Relaxed structures from a DFT study of SiMe3Cl adsorbed on fluorinated β-Ga2O3(010), with 2.9 terminal F and 8.7 bridging F per nm²

They can include metastable forms and reference structures, such as a clean host or a free molecule. Learned potentials proposed many of the starting structures, and made any amorphous part.

A slab (C3ClF32Ga48H9O56Si), relaxed in r2SCAN+rVV10 with the first 48 atoms held:
150
Lattice="11.595 0 0 -2.9132 11.8541 0 0 0 31" pbc="T T F"
F 0.421 1.846 5.002
F 6.207 1.847 5.006
F 2.45 10.017 5.001
F 8.243 10.016 5
F 1.438 5.93 5.186
F 7.235 5.929 5.186
F 4.337 5.929 5.371
F 10.134 5.93 5.371
Ga 0.072 5.023 6.224
Ga 5.868 5.022 6.224
Ga 2.802 6.839 6.224
Ga 8.6 6.838 6.224
F 1.545 0.019 6.572
F 7.342 0.02 6.572
Ga 1.179 1.976 6.566
Ga 6.975 1.976 6.567
O 1.456 3.825 6.609
F 4.438 3.794 6.647
O 7.253 3.825 6.608
F 10.237 3.793 6.646
O 1.418 8.035 6.608
O 7.216 8.034 6.609
F -1.565 8.067 6.646
F 4.232 8.066 6.645
Ga 1.692 9.885 6.566
Ga 7.489 9.884 6.566
F 1.327 11.842 6.574
F 7.125 11.844 6.573
O 0.003 5.939 7.832
O 2.871 5.923 7.832
O 5.801 5.938 7.832
O 8.669 5.922 7.832
O 2.711 2.022 7.922
O 8.508 2.022 7.923
Ga 2.882 4.02 7.894
Ga 8.68 4.019 7.893
Ga -0.009 7.841 7.893
Ga 5.79 7.84 7.894
O 0.161 9.838 7.921
O 5.959 9.839 7.92
Ga 4.268 1.071 8.055
Ga 10.066 1.071 8.054
O 0.104 1.823 8.086
O 5.9 1.823 8.087
O 2.77 10.037 8.085
O 8.567 10.038 8.085
Ga -1.396 10.79 8.053
Ga 4.402 10.79 8.053
Ga -0.035 4.846 9.318
Ga 5.762 4.849 9.322
Ga 2.915 7.005 9.333
Ga 8.704 7.013 9.321
O 4.155 3.97 9.376
O 9.955 3.966 9.376
O -1.282 7.89 9.376
O 4.518 7.889 9.379
O 1.536 3.845 9.472
O 7.338 3.85 9.47
O 1.337 8.007 9.469
O 7.136 8.016 9.469
O 4.264 0.058 9.584
O 10.059 0.065 9.592
Ga 1.34 1.853 9.564
Ga 7.141 1.861 9.558
Ga 1.531 9.999 9.554
Ga 7.329 10.005 9.563
O -1.388 11.794 9.594
O 4.404 11.805 9.583
Ga 2.98 4.077 10.892
Ga 8.781 4.082 10.892
O 0.062 5.861 10.863
O 5.866 5.871 10.859
O 2.813 5.99 10.88
O 8.617 5.994 10.865
Ga -0.102 7.774 10.887
Ga 5.691 7.789 10.908
O 2.784 2.081 10.984
O 8.584 2.087 10.992
O 0.085 9.772 10.985
O 5.881 9.788 10.982
Ga 4.359 1.086 11.119
Ga 10.153 1.075 11.144
O 0.17 1.941 11.085
O 5.96 1.973 11.07
O 2.709 9.891 11.065
O 8.495 9.916 11.084
Ga -1.489 10.777 11.141
Ga 4.309 10.781 11.121
O 4.218 4.101 12.37
O 10.011 4.104 12.383
Ga 0.054 4.846 12.391
Ga 5.84 4.876 12.396
Ga 2.857 7.002 12.426
Ga 8.617 7.027 12.388
O -1.33 7.744 12.373
O 4.487 7.738 12.39
Ga 7.227 1.92 12.547
O 1.603 3.888 12.53
O 7.399 3.923 12.526
O 1.278 7.931 12.525
O 7.058 7.959 12.503
Ga 1.435 9.945 12.536
O 7.246 0.018 12.61
Ga 1.438 1.899 12.567
Ga 7.214 9.946 12.569
O 1.413 11.852 12.605
O 10.109 0.001 12.654
O -1.449 11.85 12.653
F -0.136 2.109 13.798
F 5.683 2.157 13.808
O 0.042 9.727 13.842
F 2.953 9.73 13.78
F 8.801 9.732 13.778
O 2.864 2.095 13.856
O 8.625 2.133 13.857
Ga 3.134 3.942 13.881
Ga 8.9 3.984 13.879
F 0.071 5.911 13.886
F 2.741 5.876 13.873
F 5.847 5.918 13.901
F 8.584 5.936 13.864
Ga -0.22 7.876 13.868
O 5.787 9.762 13.856
Ga 5.568 7.902 13.961
Ga 4.276 0.913 14.214
Ga -1.306 10.912 14.245
Ga 4.376 10.931 14.207
Ga 9.959 0.927 14.251
F 5.784 0.005 15.073
F 4.339 7.793 15.237
F 8.547 0.025 15.286
F 0.099 11.827 15.281
F 7.056 7.757 15.362
F 3.862 4.085 15.467
F 9.49 4.137 15.52
F -0.896 7.766 15.476
Cl 8.662 11.832 15.694
H 6.704 5.035 16.724
H 5.109 5.805 16.679
Si 6.926 7.454 17.026
H 9.235 6.617 17.126
C 6.084 5.821 17.165
H 6.424 9.843 17.316
H 4.938 8.873 17.357
H 9.193 8.342 17.479
C 8.665 7.4 17.629
C 5.981 8.909 17.672
H 5.946 5.568 18.22
H 8.66 7.182 18.701
H 6.011 8.927 18.765

A slab (C3ClF32Ga48H9O56Si), relaxed in r2SCAN+rVV10 with the first 48 atoms held:
150
Lattice="11.595 0 0 -2.9132 11.8541 0 0 0 31" pbc="T T F"
F 0.421 1.846 5.002
F 6.207 1.847 5.006
F 2.45 10.017 5.001
F 8.243 10.016 5
F 1.438 5.93 5.186
F 7.235 5.929 5.186
F 4.337 5.929 5.371
F 10.134 5.93 5.371
Ga 0.072 5.023 6.224
Ga 5.868 5.022 6.224
Ga 2.802 6.839 6.224
Ga 8.6 6.838 6.224
F 1.545 0.019 6.572
F 7.342 0.02 6.572
Ga 1.179 1.976 6.566
Ga 6.975 1.976 6.567
O 1.456 3.825 6.609
F 4.438 3.794 6.647
O 7.253 3.825 6.608
F 10.237 3.793 6.646
O 1.418 8.035 6.608
O 7.216 8.034 6.609
F -1.565 8.067 6.646
F 4.232 8.066 6.645
Ga 1.692 9.885 6.566
Ga 7.489 9.884 6.566
F 1.327 11.842 6.574
F 7.125 11.844 6.573
O 0.003 5.939 7.832
O 2.871 5.923 7.832
O 5.801 5.938 7.832
O 8.669 5.922 7.832
O 2.711 2.022 7.922
O 8.508 2.022 7.923
Ga 2.882 4.02 7.894
Ga 8.68 4.019 7.893
Ga -0.009 7.841 7.893
Ga 5.79 7.84 7.894
O 0.161 9.838 7.921
O 5.959 9.839 7.92
Ga 4.268 1.071 8.055
Ga 10.066 1.071 8.054
O 0.104 1.823 8.086
O 5.9 1.823 8.087
O 2.77 10.037 8.085
O 8.567 10.038 8.085
Ga -1.396 10.79 8.053
Ga 4.402 10.79 8.053
Ga -0.032 4.843 9.309
Ga 5.758 4.852 9.323
Ga 2.906 7.012 9.323
Ga 8.707 7.013 9.322
O 4.158 3.966 9.374
O 9.953 3.969 9.372
O -1.283 7.892 9.384
O 4.513 7.891 9.373
O 1.537 3.84 9.467
O 7.335 3.856 9.468
O 1.333 8.011 9.475
O 7.136 8.017 9.471
O 4.267 0.054 9.582
O 10.06 0.06 9.584
Ga 1.348 1.844 9.562
Ga 7.141 1.859 9.557
Ga 1.531 9.997 9.563
Ga 7.34 10.005 9.567
O -1.393 11.783 9.607
O 4.405 11.8 9.586
O 0.061 5.866 10.846
Ga 2.984 4.062 10.893
Ga 8.772 4.088 10.883
O 5.87 5.881 10.86
O 2.814 5.981 10.858
O 8.615 6.007 10.874
Ga -0.116 7.779 10.909
Ga 5.688 7.792 10.888
O 2.794 2.065 10.979
O 8.582 2.091 10.977
O 0.082 9.771 10.997
O 5.882 9.777 10.984
Ga 4.37 1.077 11.12
Ga 10.156 1.09 11.118
O 0.18 1.943 11.081
O 5.966 1.972 11.071
O 2.703 9.896 11.082
O 8.506 9.901 11.094
Ga 4.308 10.778 11.127
Ga -1.484 10.788 11.181
Ga 0.064 4.801 12.34
O 4.234 4.119 12.364
O 10.004 4.106 12.352
Ga 5.858 4.881 12.397
Ga 2.828 6.981 12.394
Ga 8.632 7.02 12.408
O -1.313 7.731 12.437
O 4.455 7.742 12.37
Ga 7.239 1.924 12.546
O 1.64 3.893 12.491
O 7.411 3.927 12.526
O 1.281 7.94 12.534
O 7.065 7.958 12.543
O 7.248 0.021 12.611
O 10.094 0.011 12.607
Ga 1.45 1.887 12.576
Ga 1.421 9.95 12.562
Ga 7.225 9.963 12.565
O 1.421 11.852 12.613
O -1.462 11.839 12.71
O 2.878 2.119 13.84
O 8.645 2.13 13.848
F -0.125 2.202 13.757
F 5.693 2.158 13.804
F 0.126 5.854 13.809
O 0.008 9.734 13.848
F 2.982 9.723 13.811
F 8.749 9.741 13.834
O 5.789 9.763 13.842
Ga 3.152 3.959 13.877
Ga 8.934 3.976 13.874
F 2.8 5.91 13.884
F 8.587 5.937 13.895
F 5.893 5.951 13.889
Ga -0.159 7.866 13.923
Ga 5.532 7.911 13.883
Ga 4.274 0.928 14.211
Ga 10.025 0.95 14.201
Ga 4.399 10.962 14.217
Ga -1.369 10.905 14.352
F 5.809 0.018 15.078
F 11.45 0.115 15.076
F 2.987 0.038 15.271
F 8.642 0.016 15.267
F 3.896 4.088 15.454
F 9.625 4.108 15.475
F 4.792 7.775 15.462
H 7.085 9.321 15.928
Cl -0.472 7.48 15.999
F -1.63 10.271 16.224
H 8.127 7.909 16.258
C 7.641 8.783 16.699
H 10.265 0.009 17.384
H 6.914 8.426 17.432
Si 8.875 9.912 17.472
H 0.252 0.46 18.033
C 8.171 11.533 18.021
H -1.326 8.164 18.543
C -1.666 9.167 18.793
H -0.787 9.788 18.983
H 7.787 11.434 19.039
H -2.24 9.114 19.722
